Relaxed structures: Fdd2 Au2O3(110) on P63/m Si3N4(10-10)

2 cells of Au2O3(110) on 3 of Si3N4(10-10), with [001] along [1-210]; the film is strained by +4.7% and −1.2% in the plane and −1.3% along its normal. The learned potential PET-MAD placed the film on the substrate, for up to three pairs of terminations. DFT then relaxed up to 6 Å on each side of the interface, with the rest of the substrate held and the rest of the film rigid, and the same atoms of each slab alone.

The interface (48 Au, 72 N, 72 O and 54 Si atoms), relaxed in r2SCAN+rVV10:
246
Lattice="0 7.5971 0 -8.7082 0 0 0 0 56" pbc="T T F"
N -6.529 3.792 6.59
N -3.626 3.792 6.59
N -0.723 3.792 6.59
N -6.533 6.566 6.708
N -3.63 6.566 6.708
N -0.727 6.566 6.708
Si -7.984 7.366 6.769
Si -5.082 7.366 6.769
Si -2.179 7.366 6.769
N -7.983 1.39 6.891
N -5.08 1.39 6.891
N -2.178 1.39 6.891
Si -6.531 2.332 7.296
Si -3.629 2.332 7.296
Si -0.726 2.332 7.296
Si -6.53 5.009 7.663
Si -3.628 5.009 7.663
Si -0.725 5.009 7.663
N -7.982 5.274 8.618
N -5.079 5.274 8.618
N -2.177 5.274 8.618
N -6.531 2.349 9.052
N -3.628 2.349 9.052
N -0.725 2.349 9.052
Si -7.982 2.409 9.995
Si -5.079 2.409 9.995
Si -2.177 2.409 9.995
Si -7.984 5.399 10.355
Si -5.081 5.399 10.355
Si -2.179 5.399 10.355
N -6.533 6.233 10.797
N -3.63 6.233 10.797
N -0.728 6.233 10.797
N -7.983 1.015 11.013
N -5.08 1.015 11.013
N -2.177 1.015 11.013
N -7.983 3.803 11.019
N -5.08 3.803 11.019
N -2.177 3.803 11.019
Si -6.531 0.215 11.506
Si -3.628 0.215 11.506
Si -0.726 0.215 11.506
Si -7.982 3.583 12.742
Si -5.08 3.583 12.742
Si -2.177 3.583 12.742
N -6.531 0 13.22
N -3.628 0 13.22
N -0.726 0 13.22
N -6.531 2.776 13.241
N -3.628 2.776 13.241
N -0.726 2.776 13.241
N -7.982 5.169 13.442
N -5.08 5.169 13.442
N -2.177 5.169 13.442
Si -6.531 6.005 13.891
Si -3.628 6.005 13.891
Si -0.726 6.005 13.891
Si -6.531 1.377 14.264
Si -3.628 1.377 14.264
Si -0.726 1.377 14.264
N -7.982 1.406 15.212
N -5.08 1.406 15.212
N -2.177 1.406 15.212
N -6.531 6.191 15.614
N -3.628 6.191 15.614
N -0.726 6.191 15.614
Si -7.982 6.22 16.563
Si -5.08 6.22 16.563
Si -2.177 6.22 16.563
Si -7.982 1.592 16.936
Si -5.08 1.592 16.936
Si -2.177 1.592 16.936
N -6.531 2.428 17.385
N -3.628 2.428 17.385
N -0.726 2.428 17.385
N -7.982 0 17.606
N -5.08 0 17.606
N -2.177 0 17.606
N -7.982 4.821 17.586
N -5.08 4.821 17.586
N -2.177 4.821 17.586
Si -6.531 4.014 18.085
Si -3.628 4.014 18.085
Si -0.726 4.014 18.085
Si -7.982 7.382 19.321
Si -5.08 7.382 19.321
Si -2.177 7.382 19.321
N -6.534 3.798 19.797
N -3.627 3.795 19.792
N -0.726 3.801 19.798
N -6.535 6.572 19.806
N -3.625 6.575 19.808
N -0.725 6.571 19.823
N -7.982 1.369 20.023
N -5.096 1.37 20.02
N -2.17 1.373 20.019
Si -6.546 2.214 20.489
Si -3.634 2.198 20.456
Si -0.716 2.213 20.487
Si -6.545 5.178 20.835
Si -3.615 5.175 20.831
Si -0.724 5.172 20.861
N -5.078 5.234 21.747
N -7.979 5.195 21.81
N -2.181 5.199 21.803
N -6.561 2.447 22.214
N -3.649 2.358 22.166
N -0.697 2.433 22.201
Si -5.098 2.38 23.108
Si -2.174 2.445 23.103
Si -7.992 2.48 23.248
Si -5.077 5.499 23.437
Si -7.974 5.336 23.56
Si -2.201 5.335 23.555
N -6.53 6.226 23.935
N -2.159 0.978 24.002
N -0.726 6.181 23.964
N -3.633 6.26 23.958
N -7.971 0.974 24.122
N -5.13 1.02 24.143
N -5.014 3.87 24.072
N -2.26 3.754 24.166
N -7.999 3.813 24.32
Si -0.746 0.188 24.532
Si -3.637 0.279 24.584
Si -6.537 0.168 24.705
O -4.724 3.928 25.356
Au -2.952 3.16 26.004
O -3.645 0.44 26.188
O -6.658 7.445 26.326
O -6.414 3.174 26.413
Au -8.055 4.242 26.527
Au -2.121 6.814 26.603
Au -8.597 0.72 26.8
O -1.222 5.032 26.882
O -1.408 2.058 27.015
O -3.659 5.829 27.592
Au -5.682 5.988 27.846
O -3.752 2.789 27.876
Au -5.7 2.231 28.01
O -7.608 5.538 28.189
O -7.617 1.883 28.322
Au -2.181 4.983 28.73
Au -2.301 1.635 28.755
O -0.916 0.35 29.345
O -5.199 0.976 29.435
O -0.729 3.9 29.442
O -5.27 4.829 29.369
Au -8.09 5.095 30.136
Au -8.155 1.35 30.161
O -2.811 5.407 30.597
O -2.85 1.662 30.678
Au -4.751 6.006 30.837
Au -4.765 2.175 30.907
O -6.761 2.652 30.95
O -6.758 6.481 30.924
Au -2.144 0.265 32.016
O -0.115 0.715 31.963
Au -2.144 4.063 32.016
O -0.115 4.514 31.963
O -4.109 3.593 32.258
O -4.109 7.391 32.258
Au -7.455 3.154 32.749
Au -7.455 6.953 32.749
O -6.05 1.972 33.452
O -1.701 2.817 33.459
O -6.05 5.771 33.452
O -1.701 6.615 33.459
Au -4.643 3.149 34.165
Au -4.643 6.947 34.165
O -7.996 3.573 34.657
O -7.996 7.372 34.657
Au -1.249 0.261 34.905
O -3.273 0.72 34.95
Au -1.249 4.06 34.905
O -3.273 4.518 34.95
Au -7.353 2.164 36.038
O -5.324 2.614 35.986
Au -7.353 5.963 36.038
O -5.324 6.413 35.986
O -0.609 1.694 36.281
O -0.609 5.492 36.281
Au -3.955 1.255 36.772
Au -3.955 5.053 36.772
O -2.551 0.073 37.475
O -6.91 0.917 37.482
O -2.551 3.871 37.475
O -6.91 4.716 37.482
Au -1.144 1.25 38.188
Au -1.144 5.048 38.188
O -4.497 1.674 38.68
O -4.497 5.473 38.68
Au -6.458 2.161 38.928
Au -6.458 5.959 38.928
O -8.482 2.619 38.973
O -8.482 6.417 38.973
O -1.825 0.715 40.009
O -1.825 4.514 40.009
Au -3.854 0.265 40.061
Au -3.854 4.063 40.061
O -5.818 3.593 40.304
O -5.818 7.391 40.304
Au -0.456 3.154 40.795
Au -0.456 6.953 40.795
O -7.76 1.972 41.498
O -3.41 2.817 41.505
O -7.76 5.771 41.498
O -3.41 6.615 41.505
Au -6.353 3.149 42.211
Au -6.353 6.947 42.211
O -0.998 3.573 42.703
O -0.998 7.372 42.703
Au -2.958 0.261 42.951
O -4.982 0.72 42.996
Au -2.958 4.06 42.951
O -4.982 4.518 42.996
O -7.034 2.614 44.032
O -7.034 6.413 44.032
Au -0.354 2.164 44.084
Au -0.354 5.963 44.084
O -2.314 1.693 44.301
O -2.314 5.491 44.301
Au -5.678 1.259 44.83
Au -5.678 5.057 44.83
O -4.254 0.092 45.545
O -4.254 3.89 45.545
O -8.677 0.948 45.569
O -8.677 4.747 45.569
Au -2.789 1.256 46.178
Au -2.789 5.054 46.178
O -6.262 1.748 46.72
O -6.262 5.547 46.72
Au -8.186 2.235 47.006
Au -8.186 6.033 47.006
O -1.519 2.577 47.165
O -1.519 6.375 47.165
Au -5.683 0.377 48.123
O -3.465 0.903 48.102
Au -5.683 4.175 48.123
O -3.465 4.701 48.102
O -7.546 3.568 48.354
O -7.546 7.367 48.354
Au -3.082 2.799 48.572
Au -3.082 6.598 48.572
O -4.871 2.915 49.401
O -4.871 6.714 49.401

The strained slab of Fdd2 Au2O3(110) alone (48 Au and 72 O atoms), relaxed in r2SCAN+rVV10:
120
Lattice="0 7.5971 0 -8.7082 0 0 0 0 38.4" pbc="T T F"
O -3.594 1.116 7.25
O -3.594 4.914 7.25
Au -3.452 3.044 7.653
Au -3.452 6.842 7.653
O -6.368 3.426 8.462
O -6.368 7.224 8.462
Au -8.161 0.389 8.819
O -1.331 1.066 8.758
Au -8.161 4.188 8.819
O -1.33 4.864 8.758
O -3.706 2.553 9.646
O -3.706 6.351 9.646
Au -5.689 2.191 9.866
Au -5.689 5.989 9.866
O -7.641 1.879 10.172
O -7.641 5.678 10.172
Au -2.236 1.344 10.488
Au -2.236 5.143 10.488
O -0.855 0.19 11.263
O -5.227 0.936 11.314
O -0.855 3.989 11.263
O -5.227 4.734 11.313
Au -8.175 1.334 12.027
Au -8.175 5.133 12.027
O -2.824 1.673 12.441
O -2.824 5.471 12.441
Au -4.756 2.185 12.735
Au -4.755 5.984 12.735
O -6.79 2.654 12.802
O -6.79 6.453 12.802
O -0.146 0.746 13.813
O -0.146 4.544 13.813
Au -2.175 0.295 13.865
Au -2.175 4.094 13.865
O -4.14 3.623 14.108
O -4.14 7.422 14.108
Au -7.486 3.184 14.598
Au -7.486 6.983 14.598
O -6.081 2.002 15.301
O -1.732 2.847 15.308
O -6.081 5.801 15.301
O -1.732 6.646 15.308
Au -4.674 3.179 16.014
Au -4.674 6.978 16.014
O -8.027 3.604 16.506
O -8.027 7.402 16.506
Au -1.28 0.292 16.755
O -3.304 0.75 16.799
Au -1.28 4.09 16.755
O -3.304 4.548 16.799
O -5.355 2.645 17.836
O -5.355 6.443 17.836
Au -7.384 2.195 17.888
Au -7.384 5.993 17.888
O -0.64 1.724 18.131
O -0.64 5.522 18.131
Au -3.986 1.285 18.621
Au -3.986 5.084 18.621
O -2.582 0.103 19.324
O -6.941 0.948 19.331
O -2.582 3.902 19.324
O -6.941 4.746 19.331
Au -1.175 1.28 20.037
Au -1.175 5.079 20.037
O -4.528 1.704 20.529
O -4.528 5.503 20.529
Au -6.489 2.191 20.778
O -8.513 2.649 20.822
Au -6.489 5.989 20.778
O -8.513 6.448 20.822
Au -3.885 0.295 21.911
O -1.856 0.746 21.859
Au -3.885 4.094 21.911
O -1.856 4.544 21.859
O -5.849 3.623 22.154
O -5.849 7.422 22.154
Au -0.487 3.184 22.644
Au -0.487 6.983 22.644
O -7.791 2.002 23.347
O -7.791 5.801 23.347
O -3.442 2.847 23.354
O -3.442 6.646 23.354
Au -6.383 3.179 24.06
Au -6.383 6.978 24.06
O -1.028 3.604 24.552
O -1.028 7.402 24.552
Au -2.989 0.292 24.801
O -5.013 0.75 24.845
Au -2.989 4.09 24.801
O -5.013 4.548 24.845
Au -0.386 2.195 25.934
O -7.064 2.645 25.882
Au -0.386 5.993 25.934
O -7.064 6.443 25.882
O -2.345 1.723 26.151
O -2.345 5.522 26.151
Au -5.709 1.289 26.68
Au -5.709 5.088 26.68
O -4.285 0.122 27.394
O 0 0.979 27.418
O -4.285 3.921 27.394
O 0 4.777 27.418
Au -2.82 1.286 28.027
Au -2.82 5.085 28.027
O -6.293 1.779 28.57
O -6.293 5.577 28.57
Au -8.217 2.265 28.856
Au -8.217 6.064 28.856
O -1.55 2.607 29.014
O -1.55 6.405 29.014
Au -5.713 0.407 29.972
O -3.496 0.933 29.951
Au -5.713 4.206 29.972
O -3.496 4.732 29.951
O -7.577 3.599 30.203
O -7.577 7.397 30.203
Au -3.113 2.829 30.421
Au -3.113 6.628 30.421
O -4.902 2.946 31.25
O -4.902 6.744 31.25
